Relaxed surfaces of LaAlBr6 (P4122)

Miller indices refer to the conventional cell with roughly a = 11.1 Å, c = 12.0 Å. A slab's termination, or an adsorbate's site, needn't be the most stable one. Unless it was free, the lattice is the bulk crystal's, which may come from another functional.

A (112) slab (12 Al, 72 Br and 12 La atoms), relaxed in r2SCAN with the first 48 atoms held:
96
Lattice="16.3617 0 0 0 20.0797 0 0 0 31.0399" pbc="T T F"
Br 4.2 8.653 12.266
Br 2.725 2.26 12.372
Br 3.981 18.84 12.474
Br 5.455 12.033 12.562
Br 1.965 12.993 12.888
Br 14.397 13.01 12.912
Al 14.033 5.352 12.985
Br 8.017 9.229 13.039
Br 16.198 6.035 13.259
Al 5.852 9.911 13.313
Br 6.216 2.253 13.386
Br 10.146 2.27 13.409
Br 13.636 3.23 13.735
Br 12.162 16.503 13.824
Br 10.906 13.003 13.925
Br 12.381 6.611 14.032
Br 8.61 5.908 14.393
Br 15.932 15.931 14.369
Br 8.345 17.044 14.621
La 8.181 0.45 14.686
Br 10.928 9.334 15.353
Al 10.509 17.079 15.356
La 10.833 4.299 15.52
La 13.709 14.338 15.52
Br 5.434 19.195 15.48
Br 5.434 9.482 15.56
Al 10.509 11.598 15.684
Br 10.928 19.343 15.687
La 8.181 8.147 16.354
Br 8.345 11.633 16.418
Br 8.61 2.689 16.647
Br 15.932 12.746 16.671
Br 12.381 1.987 17.008
Br 10.906 15.674 17.115
Br 12.162 12.174 17.216
Br 13.636 5.367 17.305
Br 10.146 6.327 17.63
Br 6.216 6.344 17.654
Al 5.852 18.766 17.727
Br 16.198 2.563 17.781
Br 8.017 19.448 18.001
Al 14.033 3.245 18.055
Br 14.397 15.667 18.128
Br 1.965 15.684 18.152
Br 5.455 16.644 18.478
Br 3.981 9.837 18.566
Br 2.725 6.337 18.668
Br 4.2 20.024 18.774
Br 0.798 17.267 7.28
Br 15.354 7.054 7.71
Br 14.427 19.914 8.206
Br 3.685 2.554 8.844
Br 2.302 8.725 8.842
Al 15.817 18.26 8.773
Br 4.433 18.879 8.837
Br 4.157 12.365 8.919
Br 7.417 1.929 9.024
Br 0.315 12.753 9.562
Br 0.159 3.693 9.797
La 0.234 6.993 10.127
Br 14.673 16.708 10.148
Br 2.673 15.891 10.444
Br 0.947 19.349 10.45
Al 2.342 3.505 10.478
Al 3.015 18.158 10.498
Br 13.656 5.787 10.734
La 2.602 10.989 10.698
La 5.626 1.021 10.842
Br 3.036 5.69 10.81
Br 0.122 9.461 11.727
La 0.027 14.649 11.69
Br 7.792 19.406 11.945
Br 7.792 9.271 19.095
La 0.027 14.028 19.349
Br 0.122 19.216 19.313
Br 3.036 2.908 20.23
La 5.626 7.577 20.198
Br 13.656 2.81 20.306
La 2.602 17.688 20.342
Al 3.015 10.518 20.542
Al 2.342 5.092 20.562
Br 0.947 9.328 20.59
Br 2.673 12.785 20.596
La 0.234 1.604 20.912
Br 14.673 11.969 20.892
Br 0.159 4.904 21.243
Br 0.315 15.924 21.478
Br 7.417 6.668 22.016
Br 4.157 16.312 22.121
Br 3.685 6.043 22.195
Br 4.433 9.798 22.203
Br 2.302 19.952 22.198
Al 15.817 10.417 22.267
Br 14.427 8.763 22.834
Br 15.354 1.544 23.33
Br 0.798 11.41 23.76

A (101) slab (8 Al, 48 Br and 8 La atoms), relaxed in r2SCAN with the first 34 atoms held:
64
Lattice="11.5695 0 0 0 16.4116 0 0 0 33.5402" pbc="T T F"
Br 10.542 5.915 12.174
Br 7.596 8.121 12.716
La 9.694 0.39 13.424
Br 7.828 3.34 13.398
Br 1.086 0.251 13.544
Br 1.693 12.64 13.463
Br 1.028 7.798 14.046
Br 6.657 16.294 14.115
Br 3.742 10.021 14.932
Br 9.877 14.724 15.534
Al 2.492 8.305 15.78
Br 9.877 1.887 16.026
Br 3.742 6.59 16.629
Br 6.657 0.317 17.445
Br 1.028 8.813 17.515
Br 1.086 16.36 18.017
Br 1.693 3.971 18.097
La 9.694 16.221 18.136
Br 7.828 13.271 18.162
Br 7.596 8.49 18.844
Br 10.542 10.696 19.386
Al 5.785 0.407 19.599
La 1.876 6.582 19.578
Br 4.912 2.561 19.676
Br 10.484 6.463 19.718
Br 3.973 9.368 19.717
Al 9.078 12.433 19.883
Br 10.484 1.992 20.048
Br 3.973 15.499 20.049
Br 4.912 5.893 20.09
La 1.876 1.873 20.187
Al 5.785 8.048 20.167
Br 10.542 14.171 20.379
Br 7.596 16.376 20.921
Br 9.792 7.868 7.437
Br 6.672 8.502 9.201
Br 8.014 4.996 9.837
Br 1.078 8.175 9.891
Br 1.94 12.268 9.895
La 9.649 7.999 10.162
Br 7.608 0.434 10.653
Br 10.636 2.423 11.169
Br 10.61 14.835 11.207
Al 5.804 8.595 11.349
Br 3.897 1.075 11.488
Br 4.969 10.754 11.534
Br 5.032 14.124 11.48
La 1.924 14.703 11.568
Al 9.116 4.131 11.662
Br 3.991 7.282 11.822
Br 10.539 10.336 11.818
Al 5.811 16.27 11.948
La 1.952 9.993 12.022
La 9.633 8.694 21.523
Br 1.705 4.527 21.643
Br 1.062 8.513 21.668
Br 7.947 11.584 21.687
Br 6.637 8.151 22.33
Br 0.724 0.056 22.369
Br 3.78 1.746 22.849
Al 2.528 0.085 23.948
Br 3.585 14.496 23.909
Br 9.76 8.801 24.222
Br 1.744 0.794 25.934
